Relaxed structures from a DFT study of a free-standing 1.76 nm thick (100) film of Pt (Fm-3m); 9 atomic layers

They can include metastable forms, forms that only their symmetry keeps from distorting, and reference structures, such as a clean host or a free molecule. Many lattices were held, and may come from another functional.

A film (9 Pt atoms), relaxed in PBEsol:
9
Lattice="2.7698 0 0 0 2.7698 0 0 0 30.7" pbc="T T F"
Pt 0 0 7.588
Pt 1.385 1.385 9.49
Pt 0 0 11.433
Pt 1.385 1.385 13.389
Pt 0 0 15.35
Pt 1.385 1.385 17.311
Pt 0 0 19.267
Pt 1.385 1.385 21.21
Pt 0 0 23.112
